Relaxed structures: Cmcm InVO4(001) on P31c Ge3N4(10-10)

4 cells of InVO4(001) on 2 of Ge3N4(10-10), with [1-10] along [1-213]; the film is strained by +3.2% and −2.8% in the plane and −0.5% along its normal. The learned potential PET-MAD placed the film on the substrate, for up to three pairs of terminations. DFT then relaxed up to 6 Å on each side of the interface, with the rest of the substrate held and the rest of the film rigid, and the same atoms of each slab alone.

The interface (72 Ge, 24 In, 96 N, 96 O and 24 V atoms), relaxed in r2SCAN+rVV10:
312
Lattice="5.9356 8.2073 0 -5.9356 8.2073 0 0 0 56" pbc="T T F"
Ge -0.078 0.799 7.275
Ge -0.078 9.007 7.275
N -4.222 9.271 7.421
N 1.714 9.271 7.421
N 2.252 4.078 7.63
N 2.252 12.286 7.63
N 0.108 7.285 7.857
N -1.425 9.942 7.905
N 4.511 9.942 7.905
N 0.108 15.492 7.857
Ge -3.189 10.674 7.969
Ge 2.747 10.674 7.969
N -2.79 6.63 8.247
N 3.145 6.63 8.247
Ge -4.122 7.738 8.516
Ge 1.814 7.738 8.516
Ge -3.124 4.948 9.093
Ge 2.812 4.948 9.093
Ge -1.187 6.827 9.079
Ge 4.748 6.827 9.079
N -1.338 5.161 9.805
Ge -1.251 9.905 9.818
Ge 4.685 9.905 9.818
N -1.338 13.368 9.805
N -2.868 10.736 9.919
N 3.068 10.736 9.919
N 0.208 2.604 10.326
N -4.238 8.212 10.291
N -1.21 8.18 10.326
N 1.698 8.212 10.291
N 4.726 8.18 10.326
N 0.208 10.812 10.326
N 1.564 5.278 10.469
N 1.564 13.486 10.469
Ge -0.026 4.372 10.805
Ge -0.026 12.579 10.805
Ge -4.208 9.935 10.872
Ge 1.727 9.935 10.872
Ge -4.184 6.816 11.454
Ge 1.751 6.816 11.454
Ge -1.205 7.851 12.098
Ge 4.731 7.851 12.098
N -2.708 6.915 12.532
N 0.26 6.886 12.515
N 3.227 6.915 12.532
N 0.26 15.093 12.515
N -0.373 4.104 12.629
N -0.373 12.311 12.629
N -4.32 9.984 12.701
N 1.616 9.984 12.701
N -1.352 9.433 13.019
N 4.583 9.433 13.019
Ge -0.001 2.436 13.309
Ge -0.001 10.643 13.309
Ge -0.001 5.526 13.734
Ge -0.001 13.734 13.734
Ge -2.968 9.63 13.894
Ge 2.967 9.63 13.894
Ge -2.968 6.54 14.319
Ge 2.967 6.54 14.319
N 1.616 5.329 14.609
N 1.616 13.537 14.609
N -1.352 5.88 14.927
N -1.352 14.088 14.927
N -3.34 8.207 14.999
N 2.595 8.207 14.999
N 0.26 2.811 15.096
N -2.708 10.99 15.113
N 0.26 11.019 15.096
N 3.227 10.99 15.113
Ge 1.762 3.767 15.567
Ge 1.762 11.975 15.567
Ge -1.206 2.712 16.176
Ge -1.206 10.92 16.176
Ge -1.206 5.831 16.759
Ge -2.968 8.452 16.783
Ge 2.967 8.452 16.783
Ge -1.206 14.039 16.759
N -1.352 9.309 17.05
N 4.583 9.309 17.05
N -1.201 4.104 17.368
N 1.767 4.104 17.368
N -2.708 6.717 17.351
N 0.26 6.717 17.385
N 3.227 6.717 17.351
N -1.201 12.311 17.368
N 1.767 12.311 17.368
N 0.26 14.925 17.385
N -4.32 9.309 17.686
N 1.616 9.309 17.686
Ge -0.001 0.245 17.953
Ge -4.173 5.832 17.977
Ge 1.762 5.832 17.977
Ge -0.001 8.452 17.953
Ge 1.762 2.712 18.56
Ge 1.762 10.92 18.56
Ge -1.206 3.767 19.169
Ge -1.206 11.975 19.169
N 0.26 2.782 19.623
N -2.708 11.019 19.64
N 0.26 10.99 19.623
N 3.227 11.019 19.64
N -0.373 8.207 19.737
N 5.563 8.207 19.737
N 1.616 5.88 19.809
N 1.616 14.088 19.809
N -1.352 5.329 20.127
N -1.352 13.537 20.127
Ge -0.001 6.54 20.417
Ge -0.001 14.747 20.417
Ge -0.001 1.423 20.841
Ge -0.001 9.63 20.841
Ge -2.968 5.526 21.002
Ge 2.967 5.526 21.002
Ge -2.968 10.643 21.426
Ge 2.967 10.643 21.426
N -4.32 9.433 21.716
N 1.616 9.433 21.716
N -1.352 9.984 22.034
N 4.583 9.984 22.034
N 2.595 4.104 22.106
N 2.595 12.311 22.106
N -2.708 6.886 22.22
N 0.26 6.915 22.204
N 3.227 6.886 22.22
N 0.26 15.122 22.204
Ge -4.178 7.864 22.669
Ge 1.764 7.859 22.665
Ge -1.209 6.792 23.292
Ge 4.729 6.82 23.3
Ge -1.174 1.823 23.876
Ge 2.974 4.319 23.891
Ge -3.007 4.366 23.916
Ge -1.212 9.919 23.865
N -1.407 5.225 24.234
N -1.339 13.396 24.164
N -2.723 10.783 24.422
N -4.24 8.191 24.46
N -1.22 8.192 24.466
N 1.795 8.167 24.461
N 4.739 8.269 24.45
N 0.249 10.819 24.475
N 3.204 10.831 24.451
N 0.214 2.722 24.637
N 1.664 5.137 24.818
N 1.603 13.382 24.932
Ge -4.221 9.946 25.026
Ge 1.746 9.898 25.008
Ge -0.038 12.528 25.156
Ge -0.041 4.588 25.35
Ge 1.842 6.738 25.698
Ge -4.285 6.829 25.773
Ge -1.142 7.686 26.266
Ge 4.684 7.938 26.278
N 0.158 6.459 26.359
N 3.356 6.765 26.663
N 1.63 9.887 26.84
N 0.166 15.145 26.811
N -2.848 7.184 26.856
N -4.252 9.869 26.866
N -0.516 12.156 26.898
N -0.499 4.001 27.077
N -1.26 9.219 27.308
N 4.554 9.506 27.253
Ge 0.137 2.336 27.531
Ge -0.002 10.516 27.482
Ge -3.038 8.84 27.765
Ge 3.062 10.416 27.865
In -1.095 13.788 28.043
In -1.792 4.709 28.688
O -1.323 6.68 29.049
O 0.702 10.809 29.113
O 0.671 2.502 29.203
O 3.743 6.761 29.254
O -3.237 8.648 29.509
O 2.444 12.803 30.194
O -0.528 12.973 30.249
V -1.824 7.748 30.256
V 0.878 11.98 30.377
V 0.856 3.579 30.546
O -0.656 4.488 30.514
O 2.253 4.511 30.476
O 5.358 8.647 30.536
O 2.523 8.914 30.537
V 3.856 7.823 30.572
O -0.602 8.827 30.592
O -2.282 6.897 31.624
O 0.872 11.162 31.801
O 0.945 2.664 31.923
In -2.127 13.008 31.928
In -2.168 4.813 32.021
O 3.806 6.878 31.968
In 0.961 8.949 31.966
In -5.157 8.785 32.067
O 0.85 6.818 32.294
O -2.079 10.92 32.278
O 3.825 10.909 32.314
O 0.893 14.911 32.266
O -0.696 4.945 33.623
O 2.371 4.923 33.642
V 0.854 5.846 33.637
O -3.623 8.992 33.602
O -0.557 9.077 33.632
V -2.097 9.948 33.63
O -0.672 13.1 33.632
O 2.293 9.041 33.66
O 5.334 8.998 33.7
V 3.821 9.938 33.658
O 2.372 13.102 33.668
V 0.841 14.007 33.668
O 0.836 6.772 35.015
O -2.131 10.876 35.015
O 3.804 10.876 35.015
O 0.836 14.979 35.015
In -2.105 4.778 35.273
In -5.073 8.882 35.273
In 0.863 8.882 35.273
In -2.105 12.985 35.273
O 0.884 2.784 35.53
O -2.084 6.887 35.53
O 3.852 6.887 35.53
O 0.884 10.991 35.53
V 0.852 3.698 36.919
O -0.688 4.598 36.921
O 2.377 4.62 36.92
V -2.116 7.802 36.919
V 3.82 7.802 36.919
O -3.655 8.702 36.921
O -0.591 8.723 36.92
O 2.28 8.702 36.921
O 5.344 8.723 36.92
V 0.852 11.905 36.919
O -0.688 12.806 36.921
O 2.377 12.827 36.92
O 0.884 2.784 38.308
O -2.084 6.888 38.308
O 3.852 6.888 38.308
O 0.884 10.991 38.308
In -2.107 4.779 38.567
In -5.074 8.882 38.567
In 0.861 8.882 38.567
In -2.106 12.986 38.567
O 0.84 6.773 38.827
O -2.128 10.877 38.827
O 3.807 10.877 38.827
O 0.84 14.98 38.827
O -0.556 0.853 40.215
O -0.653 4.937 40.213
O -3.524 4.956 40.215
O 2.412 4.956 40.215
V 0.873 5.856 40.215
O -3.621 9.04 40.213
O 2.315 9.04 40.213
O -0.556 9.06 40.215
V -2.095 9.96 40.215
V 3.841 9.96 40.215
O -0.653 13.144 40.213
V 0.873 14.064 40.215
O 0.836 6.772 41.603
O -2.131 10.876 41.603
O 3.804 10.876 41.603
O 0.836 14.979 41.603
In -2.105 4.778 41.861
In -5.073 8.882 41.861
In 0.863 8.882 41.861
In -2.105 12.985 41.861
O 0.884 2.784 42.118
O -2.084 6.887 42.118
O 3.852 6.887 42.118
O 0.884 10.991 42.118
V 0.861 3.686 43.512
O -0.658 4.587 43.513
O 2.414 4.625 43.543
V -2.107 7.79 43.512
V 3.842 7.852 43.468
O -3.626 8.691 43.513
O -0.554 8.728 43.543
O 2.287 8.743 43.478
O 5.348 8.746 43.462
V 0.874 11.955 43.468
O -0.681 12.847 43.478
O 2.38 12.849 43.462
O 0.924 2.696 44.834
O -2.044 6.8 44.834
O 3.802 6.935 44.857
O 0.834 11.039 44.857
In 0.908 8.967 45.084
In -2.06 13.07 45.084
In -2.172 4.704 45.23
In -5.14 8.808 45.23
O 3.867 10.871 45.366
O 0.899 14.975 45.366
O 0.935 6.951 45.923
O -2.033 11.055 45.923
O -0.43 4.721 46.572
O -3.398 8.824 46.572
O 5.3 8.958 46.711
O 2.332 13.061 46.711
O 2.25 9.187 46.827
V 3.96 10.002 46.833
O -0.718 13.291 46.827
V 0.992 14.106 46.833
O 2.432 4.858 46.873
O -0.536 8.962 46.873
V 0.848 5.642 46.975
V -2.12 9.746 46.975
In 1.023 8.212 47.996
In -1.945 12.315 47.996
O -1.857 2.682 48.157
O -4.825 6.786 48.157
O 0.7 6.363 48.618
O -2.268 10.467 48.618

The strained slab of Cmcm InVO4(001) alone (24 In, 96 O and 24 V atoms), relaxed in r2SCAN+rVV10:
144
Lattice="5.9356 8.2073 0 -5.9356 8.2073 0 0 0 33.6" pbc="T T F"
O -0.901 3.236 6.731
O 3.685 6.952 6.793
O -2.175 6.834 7.052
O 1.83 3.952 7.214
In -2.061 4.866 7.164
O 0.939 10.898 7.183
In 3.512 5.001 7.334
V 0.317 3.511 7.972
V 3.555 7.575 8.445
V 0.858 11.785 8.494
O -0.795 12.631 8.482
V -2.189 7.735 8.603
O 2.433 12.692 8.598
O -3.614 8.639 8.734
O 2.306 8.633 8.727
O -0.5 4.801 8.784
O -0.814 8.703 8.76
O 4.998 8.139 9.031
O 0.493 2.362 9.134
O 3.118 6.031 9.242
O -2.19 6.702 9.927
O 0.799 10.896 9.916
In -5.141 8.71 10.149
In 0.746 8.815 10.167
In -2.083 4.687 10.329
In -1.903 12.803 10.387
O -2.2 10.776 10.544
O 0.796 6.73 10.612
O 3.825 10.813 10.561
O 0.828 14.797 10.559
O -0.631 4.777 11.938
O 2.457 4.868 11.886
V 0.875 5.732 11.915
O -3.688 8.917 11.882
O -0.618 8.943 11.926
O 2.283 8.928 11.88
O 5.371 8.946 11.886
V -2.155 9.813 11.919
V 3.812 9.831 11.904
O 2.415 13.012 11.944
V 0.899 13.907 11.946
O -0.607 12.945 11.987
O 0.839 6.655 13.292
O -2.129 10.759 13.292
O 3.806 10.759 13.292
O 0.839 14.863 13.292
In -2.103 4.661 13.55
In -5.071 8.765 13.55
In 0.865 8.765 13.55
In -2.103 12.869 13.55
O 0.886 2.667 13.806
O -2.081 6.771 13.806
O 3.854 6.771 13.806
O 0.886 10.874 13.806
V 0.854 3.581 15.196
O -0.685 4.482 15.197
O 2.379 4.503 15.196
V -2.114 7.685 15.196
V 3.822 7.685 15.196
O -3.653 8.586 15.197
O -0.589 8.607 15.196
O 2.283 8.586 15.197
O 5.347 8.607 15.196
V 0.854 11.789 15.196
O -0.685 12.689 15.197
O 2.379 12.711 15.196
O 0.886 2.667 16.585
O -2.082 6.771 16.585
O 3.854 6.771 16.585
O 0.886 10.875 16.585
In -2.104 4.662 16.844
In -5.072 8.766 16.844
In 0.864 8.766 16.844
In -2.104 12.869 16.844
O 0.842 6.656 17.104
O -2.126 10.76 17.104
O 3.81 10.76 17.104
O 0.842 14.864 17.104
O -0.651 4.82 18.49
O 2.414 4.84 18.491
V 0.875 5.74 18.492
O -3.619 8.924 18.49
O -0.554 8.943 18.491
O 2.317 8.924 18.49
O 5.382 8.943 18.491
V -2.093 9.844 18.492
V 3.843 9.844 18.492
O -0.651 13.028 18.49
O 2.414 13.047 18.491
V 0.875 13.947 18.492
O 0.839 6.655 19.88
O -2.129 10.759 19.88
O 3.806 10.759 19.88
O 0.839 14.863 19.88
In -2.103 4.661 20.137
In -5.071 8.765 20.137
In 0.865 8.765 20.137
In -2.103 12.869 20.137
O 0.886 2.667 20.395
O -2.081 6.771 20.395
O 3.854 6.771 20.395
O 0.886 10.874 20.395
V 3.844 7.735 21.744
O 5.35 8.629 21.738
V 0.876 11.839 21.744
O 2.382 12.733 21.738
V 0.863 3.569 21.788
O -0.656 4.471 21.789
O 2.416 4.508 21.819
V -2.104 7.673 21.788
O -3.623 8.574 21.789
O -0.551 8.611 21.819
O 2.289 8.626 21.755
O -0.679 12.73 21.755
O 0.926 2.579 23.11
O -2.042 6.683 23.11
O 3.804 6.819 23.133
O 0.837 10.922 23.133
In 0.91 8.85 23.36
In -2.057 12.954 23.36
In -2.17 4.587 23.506
In -5.138 8.691 23.506
O 3.869 10.755 23.642
O 0.902 14.858 23.642
O 0.937 6.835 24.199
O -2.031 10.938 24.199
O -0.428 4.604 24.848
O -3.395 8.708 24.848
O 5.302 8.841 24.988
O 2.335 12.945 24.988
O 2.434 4.741 25.149
O -0.534 8.845 25.149
O 2.252 9.071 25.103
V 3.962 9.886 25.11
O -0.715 13.174 25.103
V 0.994 13.99 25.11
V 0.85 5.526 25.252
V -2.117 9.629 25.252
In 1.025 8.095 26.273
In -1.943 12.199 26.273
O -1.855 2.566 26.433
O -4.823 6.669 26.433
O 0.702 6.247 26.894
O -2.266 10.35 26.894
